Relaxed structures from a DFT study of these cases:
- the reaction Sn(tfac)* + Htfac(g) → Sn(tfac)2* + H* (on O) (tfac = trifluoroacetylacetonate) at a top Sn atom (originally bonded to 5 O) on bare rutile SnO2(110)
- a top Sn atom (originally bonded to 5 O) carrying 1 tfac (the surface has 1 H on its O atoms; tfac = trifluoroacetylacetonate) on bare rutile SnO2(110)
- a top Sn atom (originally bonded to 5 O) carrying 2 tfac (the surface has 2 H on its O atoms; tfac = trifluoroacetylacetonate) on bare rutile SnO2(110)

They can include metastable forms and reference structures, such as a clean host or a free molecule. Learned potentials proposed many of the starting structures, and made any amorphous part.

A slab (C10F6H10O100Sn48), relaxed in r2SCAN+rVV10 with the first 72 atoms held:
174
Lattice="11.7086 0 0 4.0184 10.9974 0 0 0 32.5" pbc="T T F"
O 7.163 0.916 6
O 9.784 2.749 6
O 12.405 4.582 6
O 3.318 6.415 6
O 5.939 8.248 6
O 8.56 10.081 6
Sn 5.852 0 7.164
Sn 8.473 1.833 7.164
Sn 11.095 3.666 7.164
Sn 13.716 5.498 7.164
Sn 4.628 7.331 7.164
Sn 7.25 9.164 7.164
O 9.682 0.104 7.285
O 4.644 1.728 7.286
O 12.303 1.937 7.285
O 7.265 3.561 7.286
O 3.216 3.77 7.285
O 9.886 5.394 7.286
O 5.837 5.603 7.285
O 12.507 7.226 7.286
O 8.458 7.436 7.285
O 3.42 9.059 7.286
O 11.079 9.269 7.285
O 6.041 10.892 7.286
Sn 11.706 0 7.57
Sn 2.619 1.833 7.57
Sn 5.24 3.666 7.57
Sn 7.861 5.498 7.57
Sn 10.482 7.331 7.57
Sn 13.104 9.164 7.57
O 7.163 0.916 8.616
O 9.784 2.749 8.616
O 12.405 4.582 8.616
O 3.318 6.415 8.616
O 5.939 8.248 8.616
O 8.56 10.08 8.616
O 11.706 0 9.556
O 2.619 1.833 9.556
O 5.24 3.666 9.556
O 7.861 5.499 9.556
O 10.482 7.332 9.556
O 13.103 9.165 9.556
Sn 7.163 0.916 10.634
Sn 9.784 2.749 10.634
Sn 12.405 4.582 10.634
Sn 3.317 6.415 10.634
Sn 5.939 8.248 10.634
Sn 8.56 10.081 10.634
O 9.226 0.756 10.745
O 5.099 1.077 10.744
O 11.847 2.589 10.745
O 7.72 2.91 10.744
O 2.76 4.421 10.745
O 10.341 4.743 10.744
O 5.381 6.254 10.745
O 12.962 6.576 10.744
O 8.002 8.087 10.745
O 3.875 8.409 10.744
O 10.623 9.92 10.745
O 6.496 10.242 10.744
Sn 1.308 0.916 10.898
Sn 3.929 2.749 10.898
Sn 6.551 4.582 10.898
Sn 9.172 6.415 10.898
Sn 11.793 8.248 10.898
Sn 14.414 10.081 10.898
O 11.706 0 12.166
O 2.619 1.833 12.166
O 5.24 3.666 12.166
O 7.861 5.498 12.166
O 10.482 7.331 12.166
O 13.104 9.164 12.166
O 7.186 0.923 12.722
O 9.783 2.736 12.736
O 12.405 4.58 12.748
O 3.316 6.425 12.735
O 5.916 8.243 12.722
O 8.567 10.072 12.712
Sn 5.858 0.008 13.968
Sn 8.485 1.838 14.048
Sn 11.078 3.65 14.023
Sn 2.021 5.504 14.019
Sn 4.619 7.329 14.042
Sn 7.243 9.16 13.975
O 4.686 1.675 14.115
O 12.285 2.013 14.144
O 7.304 3.506 14.139
O 9.928 5.345 14.145
O 5.795 5.655 14.139
O 8.414 7.489 14.112
O 11.05 9.328 14.139
O 6.081 10.835 14.109
Sn 11.713 0.016 14.224
O 9.644 0.145 14.168
Sn 2.63 1.82 14.247
Sn 5.236 3.668 14.237
O 3.159 3.817 14.163
Sn 7.859 5.494 14.243
O 12.534 7.173 14.165
Sn 10.459 7.354 14.208
O 3.453 9.014 14.167
Sn 13.106 9.157 14.244
O 7.145 0.889 15.321
O 5.978 8.243 15.325
O 8.579 10.067 15.313
O 9.813 2.729 15.392
O 12.347 4.657 15.41
O 3.3 6.41 15.376
H 11.781 5.362 15.777
O 0.043 0.069 16.225
O 5.241 3.648 16.243
O 10.478 7.306 16.222
O 2.669 1.75 16.256
O 7.853 5.511 16.253
O 13.084 9.128 16.3
Sn 7.185 0.917 17.307
Sn 5.95 8.231 17.323
O 3.917 8.395 17.322
Sn 8.588 10.048 17.298
O 7.749 2.848 17.441
O 10.478 4.721 17.448
Sn 3.301 6.399 17.424
O 9.201 0.738 17.463
Sn 9.829 2.764 17.463
O 2.704 4.434 17.478
O 5.159 0.985 17.6
Sn 3.934 2.74 17.648
O 5.365 6.3 17.559
O 7.999 8.108 17.581
Sn 11.759 8.175 17.617
O 10.637 9.944 17.622
Sn 14.487 10.106 17.559
O 6.568 10.166 17.604
Sn 1.342 0.909 17.72
O 11.874 2.632 17.706
Sn 6.551 4.56 17.673
Sn 9.186 6.345 17.682
O 12.945 6.474 17.67
Sn 12.482 4.519 18.216
O 4.048 10.904 18.842
O 2.66 1.828 18.878
O 5.239 3.639 18.856
O 7.896 5.413 18.871
O 10.479 7.322 18.864
O 13.16 9.12 18.898
H 13.658 8.484 19.443
O 9.484 2.439 19.532
O 3.266 6.979 19.484
F 5.826 8.096 19.833
O 11.298 4.326 19.885
O 2.111 4.584 20.005
F 7.172 1.508 20.189
C 4.049 6.59 20.44
C 9.017 2.988 20.571
C 3.061 4.372 20.787
C 10.659 4.76 20.891
H 10.865 6.831 20.946
C 5.017 7.681 20.887
C 7.774 2.268 21.134
H 4.1 2.579 21.112
C 4.033 5.394 21.082
H 2.345 2.429 21.31
C 9.507 4.058 21.294
F 4.355 8.765 21.282
C 3.2 3.069 21.496
F 6.859 3.118 21.611
C 11.119 5.984 21.595
H 12.206 5.966 21.696
H 4.782 5.185 21.83
F 5.851 7.311 21.853
F 8.119 1.44 22.133
H 8.962 4.393 22.164
H 3.356 3.242 22.563
H 10.642 6.105 22.564

A slab (C10F6H10O100Sn48), relaxed in r2SCAN+rVV10 with the first 72 atoms held:
174
Lattice="11.7086 0 0 4.0184 10.9974 0 0 0 32.5" pbc="T T F"
O 7.163 0.916 6
O 9.784 2.749 6
O 12.405 4.582 6
O 3.318 6.415 6
O 5.939 8.248 6
O 8.56 10.081 6
Sn 5.852 0 7.164
Sn 8.473 1.833 7.164
Sn 11.095 3.666 7.164
Sn 13.716 5.498 7.164
Sn 4.628 7.331 7.164
Sn 7.25 9.164 7.164
O 9.682 0.104 7.285
O 4.644 1.728 7.286
O 12.303 1.937 7.285
O 7.265 3.561 7.286
O 3.216 3.77 7.285
O 9.886 5.394 7.286
O 5.837 5.603 7.285
O 12.507 7.226 7.286
O 8.458 7.436 7.285
O 3.42 9.059 7.286
O 11.079 9.269 7.285
O 6.041 10.892 7.286
Sn 11.706 0 7.57
Sn 2.619 1.833 7.57
Sn 5.24 3.666 7.57
Sn 7.861 5.498 7.57
Sn 10.482 7.331 7.57
Sn 13.104 9.164 7.57
O 7.163 0.916 8.616
O 9.784 2.749 8.616
O 12.405 4.582 8.616
O 3.318 6.415 8.616
O 5.939 8.248 8.616
O 8.56 10.08 8.616
O 11.706 0 9.556
O 2.619 1.833 9.556
O 5.24 3.666 9.556
O 7.861 5.499 9.556
O 10.482 7.332 9.556
O 13.103 9.165 9.556
Sn 7.163 0.916 10.634
Sn 9.784 2.749 10.634
Sn 12.405 4.582 10.634
Sn 3.317 6.415 10.634
Sn 5.939 8.248 10.634
Sn 8.56 10.081 10.634
O 9.226 0.756 10.745
O 5.099 1.077 10.744
O 11.847 2.589 10.745
O 7.72 2.91 10.744
O 2.76 4.421 10.745
O 10.341 4.743 10.744
O 5.381 6.254 10.745
O 12.962 6.576 10.744
O 8.002 8.087 10.745
O 3.875 8.409 10.744
O 10.623 9.92 10.745
O 6.496 10.242 10.744
Sn 1.308 0.916 10.898
Sn 3.929 2.749 10.898
Sn 6.551 4.582 10.898
Sn 9.172 6.415 10.898
Sn 11.793 8.248 10.898
Sn 14.414 10.081 10.898
O 11.706 0 12.166
O 2.619 1.833 12.166
O 5.24 3.666 12.166
O 7.861 5.498 12.166
O 10.482 7.331 12.166
O 13.104 9.164 12.166
O 7.186 0.923 12.722
O 9.783 2.736 12.736
O 12.405 4.58 12.746
O 3.316 6.425 12.735
O 5.917 8.243 12.722
O 8.567 10.073 12.712
Sn 5.858 0.008 13.969
Sn 8.484 1.837 14.048
Sn 11.078 3.65 14.021
Sn 2.02 5.504 14.018
Sn 4.619 7.329 14.041
Sn 7.243 9.16 13.975
O 4.685 1.675 14.116
O 12.285 2.012 14.143
O 7.304 3.506 14.14
O 9.928 5.346 14.145
O 5.794 5.655 14.139
O 8.414 7.489 14.112
O 11.05 9.328 14.14
O 6.081 10.835 14.109
Sn 0.005 0.016 14.224
O 9.644 0.144 14.168
Sn 2.629 1.821 14.247
Sn 5.237 3.668 14.238
O 3.159 3.817 14.163
Sn 7.859 5.494 14.244
O 12.534 7.172 14.164
Sn 10.459 7.354 14.208
O 3.454 9.014 14.168
Sn 13.106 9.157 14.244
O 7.144 0.891 15.321
O 5.977 8.243 15.326
O 8.578 10.067 15.313
O 9.814 2.729 15.391
O 12.35 4.654 15.406
O 3.3 6.409 15.375
H 11.783 5.354 15.781
O 0.046 0.068 16.225
O 5.24 3.65 16.245
O 10.475 7.31 16.222
O 2.669 1.752 16.257
O 7.851 5.512 16.253
O 13.085 9.124 16.299
Sn 7.186 0.918 17.309
Sn 5.95 8.23 17.323
O 3.916 8.393 17.329
Sn 8.588 10.048 17.298
O 9.202 0.736 17.448
O 7.752 2.848 17.444
O 10.48 4.721 17.443
Sn 3.299 6.397 17.421
Sn 9.832 2.762 17.46
O 2.703 4.434 17.488
O 5.16 0.985 17.598
Sn 3.935 2.742 17.649
O 5.364 6.3 17.567
O 7.998 8.108 17.584
Sn 11.758 8.176 17.616
O 10.637 9.944 17.622
Sn 14.487 10.106 17.557
O 6.568 10.165 17.606
Sn 1.344 0.91 17.722
O 11.877 2.635 17.71
Sn 6.553 4.56 17.677
Sn 9.187 6.345 17.68
O 12.941 6.472 17.664
Sn 12.478 4.522 18.227
O 4.047 10.905 18.841
O 2.664 1.825 18.88
O 5.242 3.638 18.859
O 7.901 5.413 18.872
O 10.48 7.322 18.863
O 13.158 9.125 18.897
H 13.656 8.49 19.443
O 9.499 2.402 19.523
O 3.244 6.972 19.484
O 11.269 4.327 19.886
F 5.793 8.102 19.863
O 2.082 4.584 20.011
F 7.172 1.467 20.151
C 4.018 6.592 20.449
C 9.022 2.928 20.57
C 3.032 4.374 20.796
C 10.62 4.74 20.892
C 4.97 7.694 20.904
H 4.006 2.535 21.04
H 10.79 6.814 20.954
C 7.815 2.15 21.131
C 4.002 5.396 21.092
C 9.483 4.009 21.294
F 4.288 8.775 21.276
H 2.273 2.466 21.383
C 3.169 3.068 21.5
C 11.053 5.969 21.603
F 6.915 2.94 21.724
H 12.139 5.973 21.711
H 4.743 5.193 21.85
F 5.785 7.339 21.891
F 8.218 1.24 22.032
H 8.932 4.327 22.167
H 3.422 3.226 22.551
H 10.568 6.08 22.57

A slab (C10F6H10O100Sn48), relaxed in r2SCAN+rVV10 with the first 72 atoms held:
174
Lattice="11.7086 0 0 4.0184 10.9974 0 0 0 32.5" pbc="T T F"
O 7.163 0.916 6
O 9.784 2.749 6
O 12.405 4.582 6
O 3.318 6.415 6
O 5.939 8.248 6
O 8.56 10.081 6
Sn 5.852 0 7.164
Sn 8.473 1.833 7.164
Sn 11.095 3.666 7.164
Sn 13.716 5.498 7.164
Sn 4.628 7.331 7.164
Sn 7.25 9.164 7.164
O 9.682 0.104 7.285
O 4.644 1.728 7.286
O 12.303 1.937 7.285
O 7.265 3.561 7.286
O 3.216 3.77 7.285
O 9.886 5.394 7.286
O 5.837 5.603 7.285
O 12.507 7.226 7.286
O 8.458 7.436 7.285
O 3.42 9.059 7.286
O 11.079 9.269 7.285
O 6.041 10.892 7.286
Sn 11.706 0 7.57
Sn 2.619 1.833 7.57
Sn 5.24 3.666 7.57
Sn 7.861 5.498 7.57
Sn 10.482 7.331 7.57
Sn 13.104 9.164 7.57
O 7.163 0.916 8.616
O 9.784 2.749 8.616
O 12.405 4.582 8.616
O 3.318 6.415 8.616
O 5.939 8.248 8.616
O 8.56 10.08 8.616
O 11.706 0 9.556
O 2.619 1.833 9.556
O 5.24 3.666 9.556
O 7.861 5.499 9.556
O 10.482 7.332 9.556
O 13.103 9.165 9.556
Sn 7.163 0.916 10.634
Sn 9.784 2.749 10.634
Sn 12.405 4.582 10.634
Sn 3.317 6.415 10.634
Sn 5.939 8.248 10.634
Sn 8.56 10.081 10.634
O 9.226 0.756 10.745
O 5.099 1.077 10.744
O 11.847 2.589 10.745
O 7.72 2.91 10.744
O 2.76 4.421 10.745
O 10.341 4.743 10.744
O 5.381 6.254 10.745
O 12.962 6.576 10.744
O 8.002 8.087 10.745
O 3.875 8.409 10.744
O 10.623 9.92 10.745
O 6.496 10.242 10.744
Sn 1.308 0.916 10.898
Sn 3.929 2.749 10.898
Sn 6.551 4.582 10.898
Sn 9.172 6.415 10.898
Sn 11.793 8.248 10.898
Sn 14.414 10.081 10.898
O 11.706 0 12.166
O 2.619 1.833 12.166
O 5.24 3.666 12.166
O 7.861 5.498 12.166
O 10.482 7.331 12.166
O 13.104 9.164 12.166
O 7.186 0.923 12.722
O 9.783 2.736 12.736
O 12.405 4.58 12.747
O 3.316 6.425 12.735
O 5.917 8.243 12.722
O 8.567 10.072 12.712
Sn 5.857 0.008 13.969
Sn 8.484 1.837 14.047
Sn 11.078 3.651 14.021
Sn 2.021 5.503 14.018
Sn 4.619 7.329 14.041
Sn 7.243 9.16 13.975
O 4.685 1.675 14.116
O 12.285 2.012 14.143
O 7.304 3.506 14.139
O 9.928 5.345 14.145
O 5.795 5.654 14.139
O 8.414 7.489 14.113
O 11.05 9.328 14.14
O 6.081 10.835 14.109
Sn 0.005 0.016 14.224
O 9.644 0.144 14.168
Sn 2.63 1.821 14.247
Sn 5.237 3.668 14.238
O 3.159 3.817 14.163
Sn 7.859 5.494 14.244
O 12.534 7.172 14.164
Sn 10.459 7.354 14.208
O 3.454 9.014 14.168
Sn 13.106 9.156 14.244
O 7.144 0.891 15.32
O 5.977 8.242 15.325
O 8.578 10.067 15.313
O 9.813 2.729 15.391
O 12.349 4.655 15.407
O 3.3 6.409 15.375
H 11.784 5.357 15.78
O 0.045 0.069 16.225
O 5.241 3.649 16.246
O 10.476 7.309 16.222
O 2.669 1.752 16.257
O 7.852 5.511 16.253
O 13.085 9.125 16.299
Sn 7.185 0.917 17.308
Sn 5.95 8.23 17.323
O 3.916 8.394 17.326
Sn 8.588 10.048 17.299
O 7.751 2.847 17.446
O 10.479 4.72 17.442
Sn 3.3 6.398 17.422
O 9.202 0.736 17.451
Sn 9.832 2.762 17.46
O 2.704 4.434 17.488
O 5.16 0.985 17.599
O 5.364 6.299 17.565
O 7.999 8.108 17.583
Sn 11.758 8.176 17.617
O 10.637 9.944 17.621
Sn 14.487 10.106 17.557
O 6.568 10.165 17.605
Sn 1.343 0.909 17.721
O 11.877 2.635 17.71
Sn 3.935 2.741 17.65
Sn 6.553 4.56 17.677
Sn 9.187 6.345 17.681
O 12.942 6.473 17.665
Sn 12.478 4.522 18.223
O 4.047 10.905 18.841
O 2.664 1.824 18.879
O 5.242 3.637 18.86
O 7.899 5.414 18.872
O 10.48 7.321 18.863
O 13.158 9.123 18.897
H 13.655 8.487 19.443
O 9.502 2.412 19.524
O 3.248 6.972 19.484
O 11.271 4.34 19.883
F 5.8 8.097 19.852
O 2.083 4.575 20.014
F 7.188 1.458 20.168
C 4.023 6.589 20.446
C 9.026 2.939 20.571
C 3.038 4.368 20.793
C 10.627 4.749 20.894
C 4.984 7.684 20.898
H 10.826 6.822 20.961
C 7.819 2.166 21.137
H 4.077 2.572 21.094
C 4.005 5.393 21.089
H 2.326 2.425 21.326
C 9.489 4.02 21.295
F 4.313 8.767 21.283
C 3.186 3.064 21.497
C 11.067 5.972 21.611
F 6.909 2.963 21.706
H 12.151 5.956 21.736
H 4.751 5.187 21.843
F 5.808 7.32 21.875
F 8.221 1.279 22.061
H 8.94 4.337 22.169
H 3.363 3.232 22.562
H 10.57 6.087 22.571

A slab (C10F6H10O100Sn48), relaxed in r2SCAN+rVV10 with the first 72 atoms held:
174
Lattice="11.7086 0 0 4.0184 10.9974 0 0 0 32.5" pbc="T T F"
O 7.163 0.916 6
O 9.784 2.749 6
O 12.405 4.582 6
O 3.318 6.415 6
O 5.939 8.248 6
O 8.56 10.081 6
Sn 5.852 0 7.164
Sn 8.473 1.833 7.164
Sn 11.095 3.666 7.164
Sn 13.716 5.498 7.164
Sn 4.628 7.331 7.164
Sn 7.25 9.164 7.164
O 9.682 0.104 7.285
O 4.644 1.728 7.286
O 12.303 1.937 7.285
O 7.265 3.561 7.286
O 3.216 3.77 7.285
O 9.886 5.394 7.286
O 5.837 5.603 7.285
O 12.507 7.226 7.286
O 8.458 7.436 7.285
O 3.42 9.059 7.286
O 11.079 9.269 7.285
O 6.041 10.892 7.286
Sn 11.706 0 7.57
Sn 2.619 1.833 7.57
Sn 5.24 3.666 7.57
Sn 7.861 5.498 7.57
Sn 10.482 7.331 7.57
Sn 13.104 9.164 7.57
O 7.163 0.916 8.616
O 9.784 2.749 8.616
O 12.405 4.582 8.616
O 3.318 6.415 8.616
O 5.939 8.248 8.616
O 8.56 10.08 8.616
O 11.706 0 9.556
O 2.619 1.833 9.556
O 5.24 3.666 9.556
O 7.861 5.499 9.556
O 10.482 7.332 9.556
O 13.103 9.165 9.556
Sn 7.163 0.916 10.634
Sn 9.784 2.749 10.634
Sn 12.405 4.582 10.634
Sn 3.317 6.415 10.634
Sn 5.939 8.248 10.634
Sn 8.56 10.081 10.634
O 9.226 0.756 10.745
O 5.099 1.077 10.744
O 11.847 2.589 10.745
O 7.72 2.91 10.744
O 2.76 4.421 10.745
O 10.341 4.743 10.744
O 5.381 6.254 10.745
O 12.962 6.576 10.744
O 8.002 8.087 10.745
O 3.875 8.409 10.744
O 10.623 9.92 10.745
O 6.496 10.242 10.744
Sn 1.308 0.916 10.898
Sn 3.929 2.749 10.898
Sn 6.551 4.582 10.898
Sn 9.172 6.415 10.898
Sn 11.793 8.248 10.898
Sn 14.414 10.081 10.898
O 11.706 0 12.166
O 2.619 1.833 12.166
O 5.24 3.666 12.166
O 7.861 5.498 12.166
O 10.482 7.331 12.166
O 13.104 9.164 12.166
O 7.191 0.925 12.723
O 9.818 2.743 12.748
O 12.415 4.586 12.724
O 5.911 8.239 12.725
O 8.563 10.076 12.714
O 3.278 6.39 12.765
Sn 5.866 0 13.962
Sn 8.498 1.851 14.025
Sn 4.591 7.318 14.021
Sn 7.242 9.156 13.971
O 4.694 1.666 14.122
O 12.297 1.977 14.148
O 7.313 3.516 14.129
Sn 11.13 3.675 14.057
Sn 13.671 5.468 14.129
O 5.788 5.658 14.146
O 8.422 7.502 14.127
O 6.089 10.83 14.128
Sn 0.004 0.009 14.208
O 9.637 0.142 14.189
Sn 2.634 1.823 14.232
Sn 5.249 3.665 14.215
O 3.189 3.805 14.196
O 9.896 5.345 14.159
Sn 7.85 5.51 14.236
O 12.533 7.195 14.175
Sn 10.481 7.321 14.222
O 3.45 9.02 14.166
Sn 13.102 9.156 14.246
O 11.044 9.324 14.154
O 7.142 0.903 15.323
O 5.966 8.256 15.329
O 8.575 10.082 15.322
O 9.799 2.717 15.387
O 12.321 4.616 15.4
O 3.296 6.464 15.401
O 0.03 0.058 16.216
O 5.34 3.615 16.222
O 10.44 7.366 16.248
O 2.727 1.719 16.267
O 7.809 5.574 16.256
O 13.1 9.095 16.329
H 10.964 4.887 16.505
Sn 7.177 0.913 17.299
O 2.936 4.498 17.346
O 10.378 4.762 17.305
Sn 5.948 8.297 17.316
O 3.933 8.462 17.348
Sn 8.62 10.048 17.293
Sn 9.8 2.752 17.427
Sn 3.321 6.49 17.438
O 9.185 0.739 17.511
O 7.741 2.846 17.458
Sn 1.304 0.949 17.631
O 11.821 2.668 17.552
Sn 4.02 2.758 17.568
O 5.385 6.359 17.612
Sn 11.803 8.094 17.634
O 7.969 8.154 17.62
O 10.656 9.944 17.629
Sn 14.471 10.128 17.58
O 5.14 0.984 17.698
Sn 6.568 4.597 17.667
Sn 9.144 6.424 17.672
O 6.594 10.249 17.658
O 13.012 6.379 17.834
Sn 12.933 4.211 18.338
O 2.369 2.315 18.754
O 5.276 3.629 18.846
O 4.048 10.988 18.83
O 7.943 5.397 18.872
O 10.453 7.346 18.875
O 13.175 9.105 18.92
O 9.495 2.553 19.519
H 13.689 8.496 19.481
O 3.426 7.123 19.555
O 11.464 4.263 19.727
F 5.945 8.309 19.835
O 2.404 4.742 20.053
F 7.221 1.742 20.398
C 4.242 6.751 20.472
C 9.135 3.165 20.562
C 3.392 4.494 20.795
C 10.939 4.789 20.766
H 11.215 6.837 20.812
C 5.184 7.87 20.912
H 4.431 2.686 20.97
C 4.324 5.533 21.087
C 7.878 2.567 21.228
C 9.747 4.215 21.226
H 2.688 2.542 21.299
F 4.502 8.93 21.334
C 3.566 3.164 21.44
H 12.621 5.937 21.394
C 11.533 5.978 21.419
F 7.02 3.516 21.63
H 5.113 5.344 21.798
F 6.056 7.52 21.851
H 9.271 4.62 22.107
F 8.219 1.85 22.314
H 11.167 6.103 22.436
H 3.803 3.288 22.499
